Relaxed structures from a DFT study of As on Al's site at the intrinsic stacking fault on (111) in AlSb (F-43m)

They can include metastable forms, forms that only their symmetry keeps from distorting, and reference structures, such as a clean host or a free molecule. Many lattices were held, and may come from another functional. Learned potentials proposed many of the starting structures, and made any amorphous part.

The perfect crystal (AlSb), relaxed in r2SCAN with the lattice free:
{"group": "F-43m", "cell": {"a": 6.181}, "sites": [["Al", "4a", 0, 0, 0], ["Sb", "4c", 0.25, 0.25, 0.25]]}

A periodic cell with the fault and no guest (8 Al and 8 Sb atoms), relaxed in r2SCAN:
16
Lattice="4.3706 0 0 2.1853 3.785 0 0 0 28.5801" pbc="T T T"
Sb 0 0 2.66
Al 4.371 2.523 3.552
Sb 4.371 2.523 6.228
Al 2.185 1.262 7.119
Sb 2.185 1.262 9.795
Al 0 0 10.691
Sb 0 0 13.38
Al 2.185 1.262 14.279
Sb 2.185 1.262 16.967
Al 0 0 17.861
Sb 0 0 20.536
Al 4.371 2.523 21.428
Sb 4.371 2.523 24.104
Al 2.185 1.262 24.996
Sb 2.185 1.262 27.672
Al 0 0 28.564

A periodic cell with the fault and a point defect at one site (95 Al, 1 As and 96 Sb atoms), relaxed in r2SCAN:
192
Lattice="13.1117 -7.5701 0 0 15.1401 0 0 0 28.5801" pbc="T T T"
Sb 13.11 -7.569 2.656
Sb 6.553 -3.783 2.655
Sb 10.926 -3.785 2.658
Sb 4.368 0.001 2.656
Sb 8.738 0.002 2.655
Sb 13.11 0 2.655
Sb 2.183 3.786 2.655
Sb 6.553 3.786 2.658
Sb 10.925 3.787 2.655
Sb 4.368 7.57 2.655
Sb 8.74 7.572 2.655
Sb 2.183 11.357 2.658
Al 8.738 -5.045 3.545
Al 2.184 -1.259 3.548
Al 6.554 -1.26 3.547
Al 10.923 -1.26 3.545
Al 0 2.524 3.548
Al 4.367 2.524 3.548
Al 8.74 2.525 3.545
Al 13.11 2.523 3.545
Al 2.183 6.309 3.547
Al 6.555 6.31 3.545
Al 10.925 6.31 3.547
Al 4.368 10.093 3.545
Sb 8.737 -5.044 6.22
Sb 2.183 -1.258 6.224
Sb 6.552 -1.26 6.223
Sb 10.922 -1.26 6.22
Sb 0.001 2.523 6.223
Sb 4.366 2.523 6.224
Sb 8.741 2.526 6.22
Sb 13.11 2.522 6.22
Sb 2.183 6.308 6.223
Sb 6.556 6.311 6.22
Sb 10.926 6.31 6.223
Sb 4.368 10.092 6.22
Al 10.923 -6.304 7.109
Al 8.738 -2.522 7.113
Al 13.106 -2.523 7.109
Al 2.184 1.263 7.125
Al 6.556 1.266 7.109
Al 10.924 1.263 7.114
Al 4.372 5.047 7.109
Al 8.741 5.049 7.113
Al 2.183 8.831 7.114
Al 6.554 8.833 7.114
Al 0 12.615 7.109
Al 4.367 12.615 7.109
Sb 10.919 -6.302 9.783
Sb 8.736 -2.521 9.789
Sb 13.103 -2.52 9.783
Sb 2.183 1.263 9.808
Sb 6.558 1.267 9.784
Sb 10.924 1.262 9.789
Sb 4.375 5.049 9.783
Sb 8.742 5.049 9.789
Sb 2.183 8.83 9.789
Sb 6.554 8.832 9.789
Sb 0 12.611 9.783
Sb 4.367 12.611 9.784
Al 6.553 -3.785 10.687
Al 10.922 -3.782 10.684
Al 4.381 -0.006 10.672
Al 8.739 0.002 10.687
Al 13.109 0.001 10.687
Al 2.183 3.801 10.671
Al 6.557 3.787 10.685
Al 10.926 3.785 10.687
Al 4.37 7.57 10.687
Al 8.739 7.572 10.687
Al 13.097 7.564 10.671
Al 2.184 11.353 10.685
Sb 4.469 -0.057 13.344
Sb 2.183 3.904 13.343
Sb 13.008 7.513 13.343
Sb 10.921 -3.782 13.373
Sb 8.749 0 13.374
Sb 13.105 0.011 13.373
Sb 6.557 3.788 13.373
Sb 10.919 3.778 13.374
Sb 4.373 7.581 13.374
Sb 8.729 7.569 13.373
Sb 6.56 11.347 13.373
Sb 2.183 11.353 13.373
Al 8.735 -2.521 14.276
Al 13.089 -2.503 14.283
As 2.183 1.262 14.27
Al 6.58 1.27 14.284
Al 10.924 1.263 14.277
Al 8.742 5.049 14.275
Al 13.103 5.021 14.284
Al 4.389 5.067 14.284
Al 2.183 8.829 14.276
Al 6.554 8.833 14.277
Al 10.898 8.841 14.284
Al 4.375 12.591 14.284
Sb 8.738 -2.521 16.964
Sb 13.105 -2.517 16.966
Sb 6.56 1.264 16.967
Sb 10.924 1.263 16.965
Sb 8.74 5.048 16.964
Sb 13.108 5.043 16.967
Sb 4.373 5.053 16.967
Sb 2.183 8.833 16.964
Sb 6.554 8.833 16.965
Sb 10.918 8.835 16.966
Sb 4.371 12.613 16.967
Sb 2.183 1.263 17.077
Al 6.557 -3.786 17.863
Al 10.922 -3.782 17.862
Al 4.388 -0.009 17.866
Al 8.743 0 17.863
Al 13.109 0.006 17.863
Al 2.183 3.809 17.865
Al 6.556 3.788 17.862
Al 10.921 3.784 17.863
Al 4.369 7.576 17.863
Al 8.735 7.57 17.863
Al 13.09 7.561 17.865
Al 2.183 11.354 17.863
Sb 6.555 -3.784 20.538
Sb 10.923 -3.783 20.536
Sb 4.374 -0.002 20.54
Sb 8.739 0.001 20.538
Sb 13.109 0.003 20.538
Sb 2.183 3.794 20.54
Sb 6.554 3.787 20.537
Sb 10.922 3.786 20.538
Sb 4.368 7.573 20.538
Sb 8.737 7.571 20.538
Sb 13.103 7.568 20.54
Sb 2.182 11.356 20.537
Al 8.739 -5.046 21.428
Al 13.109 -5.045 21.424
Al 2.183 -1.26 21.424
Al 6.558 -1.263 21.435
Al 10.925 -1.26 21.428
Al 4.368 2.525 21.424
Al 8.738 2.524 21.429
Al 13.108 2.526 21.429
Al 2.183 6.316 21.434
Al 6.552 6.311 21.428
Al 10.919 6.307 21.435
Al 4.369 10.096 21.429
Sb 8.739 -5.045 24.104
Sb 13.109 -5.045 24.1
Sb 2.182 -1.26 24.101
Sb 6.555 -1.261 24.109
Sb 10.924 -1.26 24.104
Sb 4.368 2.525 24.1
Sb 8.738 2.525 24.104
Sb 13.109 2.525 24.104
Sb 2.183 6.312 24.109
Sb 6.553 6.31 24.104
Sb 10.922 6.309 24.109
Sb 4.368 10.095 24.104
Al 10.924 -6.306 24.994
Al 4.367 -2.521 24.995
Al 8.741 -2.523 24.998
Al 13.109 -2.523 24.994
Al 2.183 1.263 24.992
Al 6.553 1.264 24.995
Al 10.924 1.263 24.995
Al 4.368 5.048 24.994
Al 8.736 5.047 24.998
Al 13.11 5.048 24.995
Al 2.183 8.836 24.997
Al 6.553 8.833 24.995
Sb 10.925 -6.307 27.669
Sb 4.367 -2.522 27.67
Sb 8.74 -2.523 27.672
Sb 13.109 -2.523 27.669
Sb 2.183 1.263 27.668
Sb 6.553 1.264 27.67
Sb 10.924 1.263 27.67
Sb 4.368 5.047 27.67
Sb 8.737 5.048 27.672
Sb 13.11 5.048 27.67
Sb 2.183 8.834 27.672
Sb 6.553 8.833 27.67
Al 13.11 -7.569 28.56
Al 6.553 -3.783 28.56
Al 10.925 -3.784 28.563
Al 4.368 0.002 28.56
Al 8.738 0.002 28.56
Al 13.109 0.001 28.56
Al 2.183 3.786 28.56
Al 6.553 3.786 28.563
Al 10.924 3.787 28.56
Al 4.368 7.571 28.56
Al 8.739 7.572 28.56
Al 2.183 11.357 28.563

A periodic cell with the fault and a point defect at one site (95 Al, 1 As and 96 Sb atoms), relaxed in r2SCAN:
192
Lattice="13.1117 -7.5701 0 0 15.1401 0 0 0 28.5801" pbc="T T T"
Sb 6.554 -3.784 2.649
Sb 6.565 3.786 2.648
Sb 0.004 7.562 2.648
Sb 10.93 -3.787 2.653
Sb 0.004 -0.002 2.657
Sb 4.374 -0.002 2.654
Sb 8.745 -0.003 2.656
Sb 2.189 3.782 2.653
Sb 10.931 3.783 2.653
Sb 4.375 7.568 2.656
Sb 8.745 7.568 2.653
Sb 2.189 11.353 2.653
Al 8.739 -5.045 3.534
Al 2.19 -1.264 3.546
Al 6.559 -1.263 3.545
Al 10.931 -1.265 3.545
Al 0.004 2.522 3.546
Al 4.381 2.525 3.535
Al 8.746 2.521 3.545
Al 2.19 6.305 3.545
Al 6.561 6.306 3.545
Al 10.93 6.306 3.546
Al 0.004 10.084 3.535
Al 4.374 10.091 3.545
Sb 8.737 -5.044 6.209
Sb 2.19 -1.265 6.224
Sb 6.56 -1.264 6.222
Sb 10.93 -1.264 6.222
Sb 0.003 2.524 6.223
Sb 4.381 2.525 6.209
Sb 8.745 2.52 6.222
Sb 2.19 6.307 6.222
Sb 6.559 6.306 6.222
Sb 10.927 6.305 6.223
Sb 0.004 10.083 6.209
Sb 4.374 10.091 6.222
Al 10.922 -6.306 7.092
Al 4.377 -2.527 7.115
Al 8.745 -2.525 7.113
Al 2.196 1.264 7.093
Al 6.559 1.26 7.114
Al 10.931 1.26 7.114
Al 0.004 5.048 7.115
Al 4.375 5.044 7.114
Al 8.742 5.042 7.115
Al 2.189 8.83 7.114
Al 6.56 8.83 7.113
Al 0.003 12.606 7.093
Sb 10.832 -6.254 9.755
Sb 4.377 -2.526 9.791
Sb 8.737 -2.518 9.789
Sb 2.283 1.315 9.756
Sb 6.567 1.261 9.79
Sb 10.927 1.251 9.789
Sb 0.003 5.049 9.791
Sb 8.74 5.043 9.791
Sb 4.38 5.051 9.79
Sb 2.192 8.822 9.789
Sb 6.549 8.833 9.789
Sb 0.003 12.505 9.756
Al 6.561 -3.788 10.691
Al 10.924 -3.763 10.696
As 0.002 -0.001 10.689
Al 4.396 -0.008 10.697
Al 8.744 -0.001 10.688
Al 2.193 3.807 10.697
Al 6.556 3.781 10.691
Al 10.912 3.767 10.696
Al 0.004 7.572 10.691
Al 4.373 7.568 10.688
Al 8.72 7.561 10.696
Al 2.206 11.338 10.697
Sb 6.558 -3.786 13.379
Sb 10.927 -3.782 13.38
Sb 4.375 -0.002 13.381
Sb 8.743 -0.001 13.376
Sb 2.187 3.788 13.38
Sb 6.556 3.783 13.379
Sb 10.925 3.782 13.38
Sb 0.002 7.57 13.379
Sb 4.372 7.569 13.376
Sb 8.739 7.567 13.38
Sb 2.189 11.352 13.381
Sb 0 -0.001 13.501
Al 10.91 -6.299 14.29
Al 4.373 -2.525 14.284
Al 8.741 -2.522 14.281
Al 2.202 1.27 14.291
Al 6.56 1.26 14.281
Al 10.926 1.258 14.28
Al 0.001 5.048 14.283
Al 4.373 5.048 14.281
Al 8.74 5.044 14.283
Al 2.189 8.829 14.281
Al 6.554 8.831 14.281
Al 0.001 12.597 14.291
Sb 10.919 -6.304 16.976
Sb 4.371 -2.523 16.97
Sb 8.741 -2.523 16.967
Sb 2.195 1.266 16.976
Sb 6.559 1.262 16.968
Sb 10.928 1.259 16.967
Sb 0.002 5.045 16.97
Sb 4.374 5.047 16.967
Sb 8.744 5.047 16.969
Sb 2.187 8.829 16.968
Sb 6.556 8.832 16.967
Sb 0.001 12.607 16.976
Al 0.001 0 17.849
Al 6.557 -3.785 17.862
Al 10.925 -3.782 17.867
Al 4.377 0 17.867
Al 8.743 0 17.862
Al 2.19 3.788 17.867
Al 6.558 3.785 17.862
Al 10.926 3.78 17.867
Al 0.002 7.569 17.862
Al 4.372 7.57 17.862
Al 8.738 7.57 17.867
Al 2.189 11.35 17.867
Sb 6.558 -3.786 20.537
Sb 10.928 -3.784 20.54
Sb 0.002 -0.001 20.527
Sb 4.374 -0.002 20.54
Sb 8.743 -0.001 20.536
Sb 2.187 3.786 20.54
Sb 6.557 3.784 20.537
Sb 10.927 3.783 20.54
Sb 0.001 7.569 20.537
Sb 4.372 7.569 20.537
Sb 8.741 7.568 20.54
Sb 2.189 11.353 20.541
Al 8.743 -5.047 21.428
Al 2.185 -1.262 21.425
Al 6.559 -1.263 21.429
Al 10.928 -1.261 21.429
Al 0.002 2.521 21.425
Al 4.373 2.523 21.428
Al 8.741 2.522 21.429
Al 2.187 6.309 21.429
Al 6.556 6.307 21.429
Al 10.93 6.309 21.424
Al 0.002 10.092 21.428
Al 4.374 10.092 21.43
Sb 8.744 -5.048 24.104
Sb 2.187 -1.263 24.1
Sb 6.56 -1.263 24.104
Sb 10.929 -1.262 24.104
Sb 0.003 2.52 24.1
Sb 4.373 2.522 24.104
Sb 8.743 2.521 24.104
Sb 2.188 6.308 24.104
Sb 6.557 6.307 24.104
Sb 10.931 6.308 24.1
Sb 0.003 10.092 24.104
Sb 4.374 10.091 24.104
Al 10.93 -6.31 24.993
Al 4.372 -2.524 24.99
Al 8.744 -2.525 24.995
Al 2.188 1.26 24.993
Al 6.558 1.26 24.995
Al 10.929 1.261 24.994
Al 0.003 5.044 24.99
Al 4.373 5.045 24.994
Al 8.745 5.046 24.99
Al 2.188 8.831 24.995
Al 6.559 8.83 24.995
Al 0.003 12.616 24.993
Sb 10.931 -6.311 27.669
Sb 4.372 -2.524 27.665
Sb 8.745 -2.525 27.67
Sb 2.189 1.259 27.669
Sb 6.559 1.26 27.669
Sb 10.93 1.26 27.669
Sb 0.003 5.042 27.664
Sb 4.374 5.045 27.669
Sb 8.747 5.046 27.664
Sb 2.189 8.83 27.669
Sb 6.559 8.83 27.67
Sb 0.004 12.615 27.668
Al 6.557 -3.785 28.555
Al 10.931 -3.787 28.558
Al 0.004 -0.002 28.561
Al 4.374 -0.002 28.558
Al 8.745 -0.002 28.56
Al 2.188 3.783 28.558
Al 6.563 3.785 28.554
Al 10.93 3.784 28.558
Al 0.004 7.565 28.554
Al 4.374 7.568 28.56
Al 8.745 7.568 28.558
Al 2.189 11.353 28.558

A periodic cell with the fault and a point defect at one site (95 Al, 1 As and 96 Sb atoms), relaxed in r2SCAN:
192
Lattice="13.1117 -7.5701 0 0 15.1401 0 0 0 28.5801" pbc="T T T"
Sb 6.56 -3.787 2.659
Sb 10.929 -3.787 2.658
Sb 0.003 -0.002 2.656
Sb 4.373 -0.001 2.658
Sb 8.744 -0.002 2.655
Sb 2.188 3.783 2.658
Sb 6.558 3.783 2.66
Sb 10.93 3.784 2.658
Sb 0.003 7.57 2.66
Sb 4.374 7.568 2.655
Sb 8.745 7.569 2.658
Sb 2.188 11.354 2.658
Al 2.188 -1.263 3.549
Al 6.559 -1.263 3.547
Al 10.929 -1.263 3.547
Al 0.003 2.521 3.549
Al 8.745 2.521 3.547
Al 2.189 6.307 3.547
Al 6.559 6.307 3.547
Al 10.93 6.307 3.549
Al 4.374 10.091 3.547
Al 8.745 -5.049 3.551
Al 4.373 2.521 3.551
Al 0.003 10.093 3.551
Sb 8.744 -5.049 6.226
Sb 2.187 -1.263 6.224
Sb 6.559 -1.262 6.222
Sb 10.928 -1.263 6.222
Sb 0.002 2.522 6.224
Sb 4.372 2.522 6.226
Sb 8.744 2.521 6.222
Sb 2.188 6.307 6.222
Sb 6.557 6.308 6.222
Sb 10.929 6.307 6.225
Sb 0.002 10.093 6.226
Sb 4.372 10.091 6.222
Al 10.929 -6.31 7.117
Al 4.374 -2.525 7.111
Al 8.743 -2.524 7.114
Al 2.187 1.26 7.117
Al 6.559 1.261 7.114
Al 10.929 1.26 7.114
Al 0.002 5.047 7.111
Al 4.373 5.046 7.114
Al 8.742 5.045 7.111
Al 2.188 8.83 7.114
Al 6.557 8.831 7.114
Al 0.002 12.616 7.117
Sb 10.929 -6.31 9.792
Sb 4.374 -2.526 9.785
Sb 8.742 -2.523 9.788
Sb 2.186 1.26 9.793
Sb 6.559 1.262 9.788
Sb 10.927 1.259 9.788
Sb 0.001 5.048 9.785
Sb 4.373 5.047 9.788
Sb 8.741 5.045 9.785
Sb 2.186 8.829 9.788
Sb 6.556 8.831 9.788
Sb 0.001 12.617 9.792
Al 6.558 -3.786 10.687
Al 10.929 -3.784 10.682
Al 0.002 -0.001 10.698
Al 4.374 -0.003 10.682
Al 8.743 -0.001 10.688
Al 2.186 3.787 10.682
Al 6.557 3.784 10.688
Al 10.925 3.783 10.682
Al 0.001 7.569 10.687
Al 4.372 7.569 10.688
Al 8.741 7.568 10.682
Al 2.189 11.353 10.682
Sb 6.56 -3.788 13.375
Sb 10.929 -3.779 13.368
Sb 0.002 -0.001 13.391
Sb 4.378 -0.007 13.368
Sb 8.742 -0.001 13.375
Sb 2.185 3.791 13.368
Sb 6.554 3.783 13.375
Sb 10.92 3.782 13.368
Sb 0 7.572 13.375
Sb 4.372 7.569 13.375
Sb 8.737 7.564 13.368
Sb 2.193 11.351 13.368
Al 10.915 -6.302 14.256
Al 4.374 -2.526 14.273
Al 8.743 -2.524 14.276
Al 2.199 1.268 14.256
Al 6.557 1.26 14.276
Al 10.926 1.261 14.276
Al 0.001 5.048 14.274
Al 4.37 5.046 14.276
Al 8.739 5.044 14.274
Al 2.187 8.831 14.276
Al 6.557 8.829 14.276
Al 0.001 12.601 14.257
Sb 10.823 -6.248 16.925
Sb 2.293 1.32 16.925
Sb 0.002 12.494 16.926
Sb 4.376 -2.527 16.961
Sb 8.737 -2.516 16.962
Sb 6.568 1.262 16.963
Sb 10.925 1.251 16.963
Sb 0.003 5.049 16.962
Sb 8.74 5.044 16.962
Sb 4.379 5.053 16.963
Sb 2.191 8.82 16.962
Sb 6.548 8.832 16.963
As 0.003 -0.001 17.847
Al 6.561 -3.788 17.858
Al 10.923 -3.76 17.864
Al 4.398 -0.01 17.864
Al 8.743 -0.001 17.86
Al 2.194 3.809 17.864
Al 6.555 3.782 17.858
Al 10.909 3.766 17.864
Al 0.002 7.572 17.858
Al 4.373 7.569 17.86
Al 8.718 7.562 17.864
Al 2.207 11.335 17.864
Sb 6.558 -3.786 20.534
Sb 10.926 -3.783 20.537
Sb 4.379 -0.001 20.537
Sb 8.744 -0.001 20.536
Sb 2.192 3.787 20.537
Sb 6.56 3.784 20.534
Sb 10.928 3.779 20.537
Sb 0.003 7.567 20.534
Sb 4.374 7.568 20.536
Sb 8.74 7.57 20.537
Sb 2.19 11.348 20.537
Sb 0.004 -0.001 20.632
Al 8.742 -5.047 21.428
Al 2.207 -1.274 21.435
Al 6.562 -1.265 21.431
Al 10.929 -1.26 21.431
Al 0.004 2.543 21.435
Al 4.376 2.523 21.428
Al 8.742 2.52 21.431
Al 2.189 6.31 21.431
Al 6.557 6.306 21.431
Al 10.912 6.297 21.435
Al 0.003 10.089 21.428
Al 4.376 10.089 21.43
Sb 8.745 -5.049 24.104
Sb 2.195 -1.267 24.11
Sb 6.56 -1.265 24.106
Sb 10.931 -1.263 24.106
Sb 0.004 2.528 24.11
Sb 4.375 2.522 24.103
Sb 8.744 2.522 24.106
Sb 2.189 6.307 24.106
Sb 6.559 6.305 24.106
Sb 10.925 6.304 24.11
Sb 0.004 10.091 24.104
Sb 4.375 10.091 24.106
Al 10.93 -6.31 24.994
Al 4.379 -2.528 25.004
Al 8.746 -2.525 24.996
Al 2.19 1.26 24.994
Al 6.56 1.259 24.996
Al 10.93 1.261 24.996
Al 0.004 5.05 25.004
Al 4.374 5.045 24.996
Al 8.741 5.043 25.004
Al 2.19 8.83 24.996
Al 6.56 8.829 24.996
Al 0.004 12.614 24.994
Sb 10.93 -6.31 27.67
Sb 4.377 -2.527 27.677
Sb 8.745 -2.526 27.671
Sb 2.189 1.26 27.67
Sb 6.559 1.259 27.671
Sb 10.931 1.261 27.672
Sb 0.004 5.047 27.678
Sb 4.374 5.044 27.672
Sb 8.743 5.043 27.678
Sb 2.189 8.83 27.672
Sb 6.56 8.829 27.671
Sb 0.004 12.615 27.67
Al 6.562 -3.788 28.565
Al 10.93 -3.787 28.563
Al 0.004 -0.002 28.56
Al 4.374 -0.002 28.563
Al 8.745 -0.002 28.56
Al 2.189 3.783 28.563
Al 6.558 3.782 28.565
Al 10.931 3.783 28.563
Al 0.004 7.571 28.565
Al 4.375 7.568 28.56
Al 8.745 7.568 28.563
Al 2.189 11.353 28.563

A periodic cell with the fault and a point defect at one site (95 Al, 1 As and 96 Sb atoms), relaxed in r2SCAN:
192
Lattice="13.1117 -7.5701 0 0 15.1401 0 0 0 28.5801" pbc="T T T"
Al 4.39 -0.011 0
Al 2.187 3.805 0
Al 13.096 7.56 0
Sb 6.558 -3.786 2.661
Sb 10.928 -3.786 2.658
Sb 4.38 -0.005 2.673
Sb 8.743 -0.002 2.661
Sb 2.187 3.794 2.673
Sb 6.557 3.785 2.659
Sb 10.926 3.785 2.661
Sb 0.002 7.571 2.661
Sb 4.371 7.571 2.661
Sb 8.742 7.568 2.661
Sb 13.104 7.565 2.673
Sb 2.186 11.355 2.658
Al 10.929 -1.262 3.55
Al 8.743 -5.048 3.55
Al 2.187 -1.263 3.551
Al 6.564 -1.266 3.563
Al 0.001 2.523 3.551
Al 4.372 2.523 3.551
Al 8.742 2.522 3.55
Al 2.186 6.316 3.563
Al 6.556 6.308 3.55
Al 10.921 6.304 3.563
Al 0.001 10.094 3.55
Al 4.372 10.094 3.55
Sb 8.744 -5.048 6.226
Sb 2.188 -1.264 6.226
Sb 6.562 -1.265 6.236
Sb 10.929 -1.263 6.226
Sb 0.002 2.522 6.226
Sb 4.373 2.522 6.226
Sb 8.743 2.522 6.226
Sb 2.187 6.312 6.236
Sb 6.557 6.307 6.226
Sb 10.925 6.305 6.236
Sb 0.002 10.093 6.226
Sb 4.373 10.093 6.226
Al 10.929 -6.309 7.118
Al 4.373 -2.525 7.118
Al 8.747 -2.527 7.121
Al 2.188 1.26 7.115
Al 6.558 1.261 7.118
Al 10.929 1.26 7.115
Al 0.002 5.046 7.118
Al 4.373 5.045 7.118
Al 8.74 5.043 7.121
Al 2.188 8.835 7.121
Al 6.558 8.83 7.115
Al 0.002 12.615 7.118
Sb 10.93 -6.31 9.792
Sb 4.374 -2.526 9.792
Sb 8.746 -2.527 9.795
Sb 2.189 1.259 9.79
Sb 6.559 1.26 9.792
Sb 10.93 1.259 9.789
Sb 0.003 5.044 9.792
Sb 4.375 5.044 9.792
Sb 8.743 5.044 9.795
Sb 2.189 8.832 9.795
Sb 6.559 8.83 9.789
Sb 0.004 12.615 9.792
Al 6.559 -3.788 10.687
Al 10.931 -3.788 10.691
Al 0.004 -0.002 10.688
Al 4.374 -0.002 10.688
Al 8.745 -0.002 10.687
Al 2.189 3.783 10.688
Al 6.559 3.782 10.692
Al 10.93 3.782 10.687
Al 0.003 7.568 10.687
Al 4.375 7.568 10.687
Al 8.745 7.569 10.687
Al 2.189 11.354 10.691
Sb 10.93 -3.788 13.377
Sb 0.004 -0.002 13.375
Sb 4.374 -0.002 13.375
Sb 8.745 -0.001 13.373
Sb 2.189 3.782 13.375
Sb 6.56 3.783 13.377
Sb 10.931 3.781 13.373
Sb 0.002 7.567 13.373
Sb 4.376 7.567 13.373
Sb 8.745 7.569 13.373
Sb 2.189 11.352 13.377
Sb 6.559 11.352 13.373
Al 10.93 -6.312 14.275
Al 4.375 -2.526 14.274
Al 8.742 -2.525 14.27
Al 2.189 1.259 14.276
Al 6.56 1.258 14.275
Al 10.93 1.259 14.276
Al 0.004 5.044 14.274
Al 4.374 5.045 14.275
Al 8.747 5.046 14.271
Al 2.189 8.826 14.271
Al 6.559 8.829 14.276
Al 0.003 12.614 14.275
Sb 10.93 -6.31 16.96
Sb 4.375 -2.527 16.96
Sb 8.74 -2.522 16.955
Sb 2.19 1.259 16.963
Sb 6.561 1.26 16.96
Sb 10.931 1.26 16.962
Sb 0.004 5.045 16.96
Sb 4.376 5.045 16.96
Sb 8.751 5.048 16.955
Sb 2.189 8.823 16.955
Sb 6.56 8.83 16.963
Sb 0.004 12.614 16.96
Al 10.924 -3.783 17.845
Al 6.567 3.787 17.845
Al 2.19 11.345 17.845
Al 6.56 -3.787 17.856
Al 0.003 -0.003 17.854
Al 4.376 -0.003 17.853
Al 8.745 -0.002 17.856
Al 2.19 3.784 17.853
Al 10.931 3.783 17.856
Al 0.004 7.567 17.856
Al 4.375 7.567 17.856
Al 8.746 7.569 17.856
Sb 6.559 -3.788 20.532
Sb 10.922 -3.782 20.518
Sb 4.377 -0.003 20.529
Sb 8.745 -0.001 20.532
Sb 2.189 3.786 20.529
Sb 6.566 3.788 20.518
Sb 10.929 3.783 20.532
Sb 0.002 7.569 20.532
Sb 4.374 7.569 20.532
Sb 8.744 7.569 20.532
Sb 2.188 11.345 20.518
Sb 0.001 15.137 20.529
Al 8.745 -5.048 21.424
Al 13.109 -5.044 21.397
Al 6.562 -1.265 21.423
Al 10.93 -1.264 21.424
Al 4.38 2.525 21.397
Al 8.744 2.522 21.424
Al 2.188 6.309 21.424
Al 6.559 6.306 21.424
Al 10.927 6.306 21.424
Al 0.003 10.092 21.424
Al 4.373 10.092 21.424
Al 2.189 13.87 21.397
Sb 13.018 -4.992 24.058
Sb 6.56 -1.264 24.101
Sb 10.923 -1.256 24.101
Sb 8.751 2.525 24.101
Sb 4.468 2.577 24.058
Sb 2.187 6.31 24.101
Sb 6.563 6.314 24.101
Sb 10.926 6.306 24.101
Sb -0.001 10.085 24.101
Sb 4.375 10.084 24.101
Sb 8.735 10.095 24.101
Sb 2.187 13.768 24.058
Al 8.746 -2.525 24.994
Al 13.109 -2.503 24.998
As 2.187 1.262 24.995
Al 6.578 1.254 24.999
Al 10.928 1.261 24.995
Al 8.741 5.045 24.995
Al 13.098 5.032 24.999
Al 4.377 5.067 24.999
Al 2.187 8.833 24.994
Al 6.558 8.831 24.995
Al 10.908 8.824 24.999
Al 4.389 12.602 24.999
Sb 10.926 -6.308 27.673
Sb 8.742 -2.523 27.671
Sb 6.559 1.261 27.673
Sb 10.928 1.262 27.672
Sb 0 5.048 27.672
Sb 4.373 5.048 27.673
Sb 8.743 5.047 27.671
Sb 2.186 8.831 27.671
Sb 6.557 8.831 27.672
Sb 0 12.615 27.673
Sb 4.372 12.614 27.673
Sb 2.187 1.261 27.797
Al 6.559 -3.787 28.565
Al 10.926 -3.784 28.563
Al 8.745 -0.001 28.565
Al 6.559 3.786 28.564
Al 10.926 3.784 28.565
Al 0.001 7.571 28.565
Al 4.372 7.572 28.565
Al 8.741 7.569 28.565
Al 2.186 11.353 28.563
